Relaxed surfaces of HfBa4Pd2O8 (Cmmm)

Miller indices refer to the conventional cell with roughly a = 4.1 Å, b = 30.9 Å, c = 4.0 Å. A slab's termination, or an adsorbate's site, needn't be the most stable one. Unless it was free, the lattice is the bulk crystal's, which may come from another functional.

A (021) slab (24 Ba, 6 Hf, 48 O and 12 Pd atoms), relaxed in r2SCAN with the first 32 atoms held:
90
Lattice="8.2155 0 0 2.0539 15.8388 0 0 0 27.7246" pbc="T T F"
O 2.054 14.234 11.875
O 6.162 14.234 11.875
Ba 2.054 0.325 12.394
Ba 6.162 0.325 12.394
Ba 2.054 9.039 12.608
Ba 6.162 9.039 12.608
O 2.054 2.79 13.058
O 6.162 2.79 13.058
O 2.054 11.646 13.31
O 6.162 11.646 13.31
Pd 2.054 4.711 13.575
Pd 6.162 4.711 13.575
O 4.108 4.874 13.618
O 8.215 4.874 13.618
Hf 2.054 13.699 13.862
O 4.108 13.699 13.862
Hf 6.162 13.699 13.862
O 8.215 13.699 13.862
O 2.054 6.686 14.106
O 6.162 6.686 14.106
Pd 4.108 6.849 14.15
Pd 8.215 6.849 14.15
O 2.054 15.752 14.415
O 6.162 15.752 14.415
O 4.108 8.77 14.667
O 8.215 8.77 14.667
Ba 4.108 2.521 15.117
Ba 8.215 2.521 15.117
Ba 4.108 11.234 15.33
Ba 8.215 11.234 15.33
O 2.054 13.164 15.85
O 6.162 13.164 15.85
O 2.054 15.629 7.947
Ba 1.913 1.409 8.597
Ba 6.315 1.423 8.597
Ba 2.061 10.267 8.812
Ba 6.141 10.164 8.943
O 6.201 3.748 9.443
O 2.039 3.701 9.515
O 2.062 12.598 9.529
O 6.151 12.572 9.511
Pd 2.041 5.689 9.56
O 4.115 5.957 9.589
Pd 6.188 5.725 9.661
O 2.048 7.782 9.663
Hf 2.054 14.677 9.663
O 4.116 0.822 9.864
O 8.223 5.936 9.91
Hf 6.162 14.561 9.935
O 8.188 14.739 9.858
O 4.136 14.756 9.86
Pd 4.066 7.882 10.073
Pd 8.248 7.903 10.093
O 6.161 7.806 10.211
O 8.267 9.922 10.424
O 8.208 0.936 10.486
O 4.036 9.884 10.519
Ba 4.121 3.693 11.061
Ba 8.218 3.619 11.184
Ba 4.033 12.348 11.374
Ba 8.289 12.352 11.364
Ba 8.141 15.047 16.36
Ba 4.183 15.05 16.351
Ba 6.159 7.94 16.541
Ba 2.04 7.867 16.664
O 2.125 1.675 17.206
O 6.169 10.624 17.238
O 6.11 1.638 17.301
O 8.217 3.754 17.513
Pd 6.129 3.656 17.631
Pd 2.096 3.678 17.652
O 6.154 5.624 17.814
Hf 2.054 12.837 17.789
O 2.045 10.737 17.861
O 4.079 12.642 17.864
O 8.243 12.659 17.867
O 4.113 3.778 18.062
O 2.047 5.603 18.135
Pd 8.189 5.835 18.064
Hf 6.162 12.721 18.061
Pd 4.121 5.871 18.165
O 4.123 7.859 18.209
O 2.064 14.826 18.214
O 6.153 14.8 18.195
O 8.176 7.812 18.281
Ba 8.237 1.396 18.782
Ba 4.1 1.292 18.913
Ba 8.062 10.136 19.128
Ba 4.248 10.151 19.128
O 6.161 11.769 19.777

A (021) slab (24 Ba, 6 Hf, 48 O and 12 Pd atoms), relaxed in r2SCAN with the first 47 atoms held:
90
Lattice="8.2155 0 0 2.0539 15.8388 0 0 0 27.7246" pbc="T T F"
O 2.054 15.629 6.697
Ba 1.913 1.409 7.347
Ba 6.315 1.423 7.347
Ba 2.061 10.267 7.562
Ba 6.141 10.164 7.693
O 6.201 3.748 8.193
O 2.039 3.701 8.265
Pd 2.041 5.689 8.31
O 4.115 5.957 8.339
O 2.062 12.598 8.279
O 6.151 12.572 8.261
Pd 6.188 5.725 8.411
O 2.048 7.782 8.413
Hf 2.054 14.677 8.413
O 4.116 0.822 8.614
O 8.188 14.739 8.608
O 4.136 14.756 8.61
O 8.223 5.936 8.66
Hf 6.162 14.561 8.685
Pd 4.066 7.882 8.823
Pd 8.248 7.903 8.843
O 6.161 7.806 8.961
O 8.208 0.936 9.236
O 8.267 9.922 9.174
O 4.036 9.884 9.269
Ba 4.121 3.693 9.811
Ba 8.218 3.619 9.934
Ba 4.033 12.348 10.124
Ba 8.289 12.352 10.114
O 2.054 14.234 10.625
O 6.162 14.234 10.625
Ba 2.054 0.325 11.144
Ba 6.162 0.325 11.144
Ba 2.054 9.039 11.358
Ba 6.162 9.039 11.358
O 2.054 2.79 11.808
O 6.162 2.79 11.808
O 2.054 11.646 12.06
O 6.162 11.646 12.06
Pd 2.054 4.711 12.325
Pd 6.162 4.711 12.325
O 4.108 4.874 12.368
O 8.215 4.874 12.368
Hf 2.054 13.699 12.612
O 4.108 13.699 12.612
Hf 6.162 13.699 12.612
O 8.215 13.699 12.612
O 6.161 6.709 12.711
Pd 4.095 6.883 12.764
Pd 8.227 6.882 12.767
O 2.054 6.655 12.942
O 6.162 15.789 13.1
O 4.083 8.847 13.156
O 8.239 8.845 13.17
O 2.053 15.727 13.215
Ba 4.097 2.582 13.804
Ba 8.226 2.587 13.776
Ba 4.22 11.251 14.086
Ba 8.103 11.256 14.086
O 2.054 12.991 14.618
O 6.161 13.17 14.587
Ba 4.169 15.047 15.094
Ba 8.156 15.045 15.108
Ba 6.16 7.935 15.196
Ba 2.033 7.881 15.361
O 2.126 1.677 15.941
O 6.17 10.611 15.98
O 6.112 1.629 16.071
O 8.215 3.769 16.194
Pd 6.131 3.651 16.335
Pd 2.091 3.68 16.363
O 6.151 5.628 16.445
O 4.093 12.624 16.591
O 8.229 12.646 16.594
Hf 2.054 12.8 16.567
Pd 8.182 5.842 16.715
O 4.112 3.794 16.755
O 2.042 5.616 16.823
Pd 4.121 5.88 16.816
O 4.136 7.874 16.827
Hf 6.161 12.736 16.83
O 8.157 7.825 16.915
O 2.044 10.752 16.905
O 2.067 14.804 16.946
O 6.15 14.803 16.947
Ba 8.243 1.388 17.492
Ba 4.095 1.31 17.639
Ba 4.279 10.129 17.904
Ba 8.031 10.118 17.91
O 6.16 11.791 18.543

A (021) slab with CO added as an adsorbate (24 Ba, 1 C, 6 Hf, 49 O and 12 Pd atoms), relaxed in r2SCAN with the first 47 atoms held:
92
Lattice="8.2155 0 0 2.0539 15.8388 0 0 0 27.7246" pbc="T T F"
O 2.054 15.629 6.697
Ba 1.913 1.409 7.347
Ba 6.315 1.423 7.347
Ba 2.061 10.267 7.562
Ba 6.141 10.164 7.693
O 6.201 3.748 8.193
O 2.039 3.701 8.265
Pd 2.041 5.689 8.31
O 4.115 5.957 8.339
O 2.062 12.598 8.279
O 6.151 12.572 8.261
Pd 6.188 5.725 8.411
O 2.048 7.782 8.413
Hf 2.054 14.677 8.413
O 4.116 0.822 8.614
O 8.188 14.739 8.608
O 4.136 14.756 8.61
O 8.223 5.936 8.66
Hf 6.162 14.561 8.685
Pd 4.066 7.882 8.823
Pd 8.248 7.903 8.843
O 6.161 7.806 8.961
O 8.208 0.936 9.236
O 8.267 9.922 9.174
O 4.036 9.884 9.269
Ba 4.121 3.693 9.811
Ba 8.218 3.619 9.934
Ba 4.033 12.348 10.124
Ba 8.289 12.352 10.114
O 2.054 14.234 10.625
O 6.162 14.234 10.625
Ba 2.054 0.325 11.144
Ba 6.162 0.325 11.144
Ba 2.054 9.039 11.358
Ba 6.162 9.039 11.358
O 2.054 2.79 11.808
O 6.162 2.79 11.808
O 2.054 11.646 12.06
O 6.162 11.646 12.06
Pd 2.054 4.711 12.325
Pd 6.162 4.711 12.325
O 4.108 4.874 12.368
O 8.215 4.874 12.368
Hf 2.054 13.699 12.612
O 4.108 13.699 12.612
Hf 6.162 13.699 12.612
O 8.215 13.699 12.612
O 2.058 6.718 12.663
Pd 4.13 6.874 12.752
Pd 8.2 6.877 12.762
O 6.163 6.653 12.961
O 6.161 15.799 13.089
O 4.113 8.828 13.195
O 8.22 8.836 13.188
O 2.055 15.738 13.188
Ba 4.108 2.574 13.815
Ba 8.219 2.574 13.751
Ba 4.199 11.298 14.073
Ba 8.101 11.279 14.144
O 6.184 13.196 14.564
O 2.013 13.024 14.667
Ba 4.151 15.089 15.064
Ba 8.167 15.078 15.075
Ba 2.105 7.685 15.165
Ba 6.151 8.044 15.292
O 2.147 1.742 15.939
O 6.076 1.737 15.978
O 8.218 3.767 16.045
O 6.056 10.709 15.965
Pd 6.121 3.76 16.345
Pd 2.097 3.748 16.361
O 4.06 12.665 16.449
O 6.146 5.733 16.645
O 8.24 12.614 16.59
Hf 6.137 12.747 16.749
O 2.05 5.69 16.788
O 4.07 7.961 16.786
Hf 2.061 12.997 16.763
O 4.111 3.86 16.865
Pd 4.111 5.944 16.907
O 8.472 8.589 16.894
O 6.152 14.834 16.85
Pd 8.189 5.855 17.001
O 2.053 14.956 17.013
Ba 8.217 1.564 17.475
Ba 4.103 1.322 17.611
C 8.194 7.648 17.752
Ba 4.269 10.259 18.036
O 2.142 11.584 18.171
Ba 8.149 10.67 18.614
O 6.073 11.982 18.566
O 7.92 7.876 18.939

A (021) slab with CO added as an adsorbate (24 Ba, 1 C, 6 Hf, 49 O and 12 Pd atoms), relaxed in r2SCAN with the first 47 atoms held:
92
Lattice="8.2155 0 0 2.0539 15.8388 0 0 0 27.7246" pbc="T T F"
O 2.054 15.629 6.697
Ba 1.913 1.409 7.347
Ba 6.315 1.423 7.347
Ba 2.061 10.267 7.562
Ba 6.141 10.164 7.693
O 6.201 3.748 8.193
O 2.039 3.701 8.265
Pd 2.041 5.689 8.31
O 4.115 5.957 8.339
O 2.062 12.598 8.279
O 6.151 12.572 8.261
Pd 6.188 5.725 8.411
O 2.048 7.782 8.413
Hf 2.054 14.677 8.413
O 4.116 0.822 8.614
O 8.188 14.739 8.608
O 4.136 14.756 8.61
O 8.223 5.936 8.66
Hf 6.162 14.561 8.685
Pd 4.066 7.882 8.823
Pd 8.248 7.903 8.843
O 6.161 7.806 8.961
O 8.208 0.936 9.236
O 8.267 9.922 9.174
O 4.036 9.884 9.269
Ba 4.121 3.693 9.811
Ba 8.218 3.619 9.934
Ba 4.033 12.348 10.124
Ba 8.289 12.352 10.114
O 2.054 14.234 10.625
O 6.162 14.234 10.625
Ba 2.054 0.325 11.144
Ba 6.162 0.325 11.144
Ba 2.054 9.039 11.358
Ba 6.162 9.039 11.358
O 2.054 2.79 11.808
O 6.162 2.79 11.808
O 2.054 11.646 12.06
O 6.162 11.646 12.06
Pd 2.054 4.711 12.325
Pd 6.162 4.711 12.325
O 4.108 4.874 12.368
O 8.215 4.874 12.368
Hf 2.054 13.699 12.612
O 4.108 13.699 12.612
Hf 6.162 13.699 12.612
O 8.215 13.699 12.612
O 2.052 6.724 12.57
Pd 4.119 6.879 12.74
Pd 8.197 6.877 12.742
O 6.158 6.645 12.965
O 4.116 8.847 13.118
O 8.198 8.845 13.137
O 6.163 15.797 13.107
O 2.053 15.737 13.224
Ba 4.141 2.568 13.796
Ba 8.184 2.597 13.794
Ba 4.23 11.268 14.081
Ba 8.102 11.279 14.057
O 6.159 13.17 14.565
O 2.069 12.979 14.656
Ba 2.019 7.91 15.061
Ba 8.165 15.024 15.107
Ba 4.172 15.004 15.154
Ba 6.147 8.001 15.29
O 6.021 1.79 15.877
O 6.199 10.581 15.93
O 2.079 5.579 16.024
O 2.158 1.572 16.337
O 8.254 3.671 16.258
Pd 2.176 3.629 16.355
O 4.098 12.57 16.514
O 8.242 12.57 16.462
Pd 6.139 3.694 16.566
O 3.911 8.049 16.648
Pd 8.441 5.764 16.712
O 8.359 7.776 16.744
Hf 2.05 12.828 16.714
Hf 6.182 12.641 16.795
O 6.203 14.735 16.941
O 4.144 3.907 16.979
Pd 3.956 6.051 17.01
O 2.025 14.801 17.063
O 6.566 5.479 17.54
Ba 8.203 1.39 17.584
Ba 4.184 1.235 17.708
O 2.031 11.147 17.812
C 5.651 6.398 17.873
Ba 8.044 10.009 18.035
Ba 4.263 10.082 18.116
O 6.204 11.728 18.52
O 5.95 7.372 18.56

A (021) slab (24 Ba, 6 Hf, 48 O and 12 Pd atoms), relaxed in r2SCAN with the first 47 atoms held:
90
Lattice="8.2155 0 0 2.0539 15.8388 0 0 0 27.7246" pbc="T T F"
O 2.054 15.629 6.697
Ba 1.913 1.409 7.347
Ba 6.315 1.423 7.347
Ba 2.061 10.267 7.562
Ba 6.141 10.164 7.693
O 6.201 3.748 8.193
O 2.039 3.701 8.265
Pd 2.041 5.689 8.31
O 4.115 5.957 8.339
O 2.062 12.598 8.279
O 6.151 12.572 8.261
Pd 6.188 5.725 8.411
O 2.048 7.782 8.413
Hf 2.054 14.677 8.413
O 4.116 0.822 8.614
O 8.188 14.739 8.608
O 4.136 14.756 8.61
O 8.223 5.936 8.66
Hf 6.162 14.561 8.685
Pd 4.066 7.882 8.823
Pd 8.248 7.903 8.843
O 6.161 7.806 8.961
O 8.208 0.936 9.236
O 8.267 9.922 9.174
O 4.036 9.884 9.269
Ba 4.121 3.693 9.811
Ba 8.218 3.619 9.934
Ba 4.033 12.348 10.124
Ba 8.289 12.352 10.114
O 2.054 14.234 10.625
O 6.162 14.234 10.625
Ba 2.054 0.325 11.144
Ba 6.162 0.325 11.144
Ba 2.054 9.039 11.358
Ba 6.162 9.039 11.358
O 2.054 2.79 11.808
O 6.162 2.79 11.808
O 2.054 11.646 12.06
O 6.162 11.646 12.06
Pd 2.054 4.711 12.325
Pd 6.162 4.711 12.325
O 4.108 4.874 12.368
O 8.215 4.874 12.368
Hf 2.054 13.699 12.612
O 4.108 13.699 12.612
Hf 6.162 13.699 12.612
O 8.215 13.699 12.612
O 2.055 6.707 12.732
Pd 4.116 6.882 12.753
Pd 8.208 6.88 12.758
O 6.161 6.663 12.899
O 4.097 8.845 13.149
O 6.16 15.791 13.102
O 8.227 8.844 13.162
O 2.055 15.731 13.212
Ba 4.121 2.58 13.802
Ba 8.199 2.593 13.78
Ba 4.231 11.271 14.07
Ba 8.096 11.274 14.066
O 6.162 13.176 14.565
O 2.057 12.985 14.65
Ba 4.156 15.039 15.099
Ba 8.165 15.044 15.084
Ba 2.056 7.857 15.21
Ba 6.175 7.958 15.285
O 6.085 1.706 15.923
O 6.167 10.626 15.961
O 2.09 1.65 16.081
O 8.21 3.809 16.171
Pd 2.078 3.677 16.343
Pd 6.114 3.709 16.395
O 2.057 5.661 16.436
O 4.093 12.608 16.5
O 8.235 12.6 16.493
Pd 8.219 5.883 16.699
Hf 2.053 12.874 16.69
O 4.095 3.827 16.793
Pd 4.11 5.916 16.814
O 4.092 7.923 16.794
Hf 6.167 12.712 16.782
O 6.17 5.627 16.945
O 8.252 7.88 16.875
O 6.172 14.791 16.904
O 2.041 14.84 17.041
Ba 8.178 1.447 17.502
Ba 4.118 1.297 17.617
O 2.055 11.163 17.754
Ba 4.287 10.171 18.013
Ba 8.043 10.163 18.017
O 6.166 11.823 18.53

A (021) slab with CO added as an adsorbate (24 Ba, 1 C, 6 Hf, 49 O and 12 Pd atoms), relaxed in HSE06+D4 with the first 47 atoms held:
92
Lattice="8.2155 0 0 2.0539 15.8388 0 0 0 27.7246" pbc="T T F"
O 2.054 15.629 6.697
Ba 1.913 1.409 7.347
Ba 6.315 1.423 7.347
Ba 2.061 10.267 7.562
Ba 6.141 10.164 7.693
O 6.201 3.748 8.193
O 2.039 3.701 8.265
Pd 2.041 5.689 8.31
O 4.115 5.957 8.339
O 2.062 12.598 8.279
O 6.151 12.572 8.261
Pd 6.188 5.725 8.411
O 2.048 7.782 8.413
Hf 2.054 14.677 8.413
O 4.116 0.822 8.614
O 8.188 14.739 8.608
O 4.136 14.756 8.61
O 8.223 5.936 8.66
Hf 6.162 14.561 8.685
Pd 4.066 7.882 8.823
Pd 8.248 7.903 8.843
O 6.161 7.806 8.961
O 8.208 0.936 9.236
O 8.267 9.922 9.174
O 4.036 9.884 9.269
Ba 4.121 3.693 9.811
Ba 8.218 3.619 9.934
Ba 4.033 12.348 10.124
Ba 8.289 12.352 10.114
O 2.054 14.234 10.625
O 6.162 14.234 10.625
Ba 2.054 0.325 11.144
Ba 6.162 0.325 11.144
Ba 2.054 9.039 11.358
Ba 6.162 9.039 11.358
O 2.054 2.79 11.808
O 6.162 2.79 11.808
O 2.054 11.646 12.06
O 6.162 11.646 12.06
Pd 2.054 4.711 12.325
Pd 6.162 4.711 12.325
O 4.108 4.874 12.368
O 8.215 4.874 12.368
Hf 2.054 13.699 12.612
O 4.108 13.699 12.612
Hf 6.162 13.699 12.612
O 8.215 13.699 12.612
O 2.058 6.692 12.705
Pd 4.119 6.856 12.726
Pd 8.21 6.86 12.733
O 6.162 6.68 12.808
O 4.1 8.807 13.137
O 8.227 8.817 13.12
O 6.16 15.796 13.075
O 2.057 15.73 13.184
Ba 8.215 2.548 13.693
Ba 4.11 2.558 13.753
Ba 4.208 11.295 14.031
Ba 8.093 11.271 14.101
O 6.191 13.196 14.548
O 2.011 12.995 14.638
Ba 4.159 15.077 15.043
Ba 2.116 7.734 15.12
Ba 8.168 15.064 15.051
Ba 6.145 8.021 15.198
O 2.139 1.725 15.902
O 6.094 1.729 15.909
O 6.041 10.699 15.882
O 8.227 3.721 15.988
Pd 2.093 3.727 16.236
Pd 6.139 3.742 16.221
O 4.068 12.677 16.401
O 6.161 5.697 16.524
O 8.239 12.6 16.543
O 4.118 3.834 16.633
O 2.063 5.667 16.589
Pd 4.122 5.901 16.747
O 4.094 7.915 16.678
Hf 6.14 12.742 16.703
Hf 2.065 12.971 16.706
O 8.422 8.555 16.776
O 6.161 14.831 16.816
Pd 8.207 5.813 16.853
O 2.048 14.934 16.96
Ba 8.219 1.533 17.389
Ba 4.114 1.339 17.509
C 8.2 7.595 17.619
Ba 4.29 10.216 17.924
O 2.148 11.486 18.037
Ba 8.155 10.613 18.501
O 6.083 11.916 18.493
O 7.965 7.804 18.812
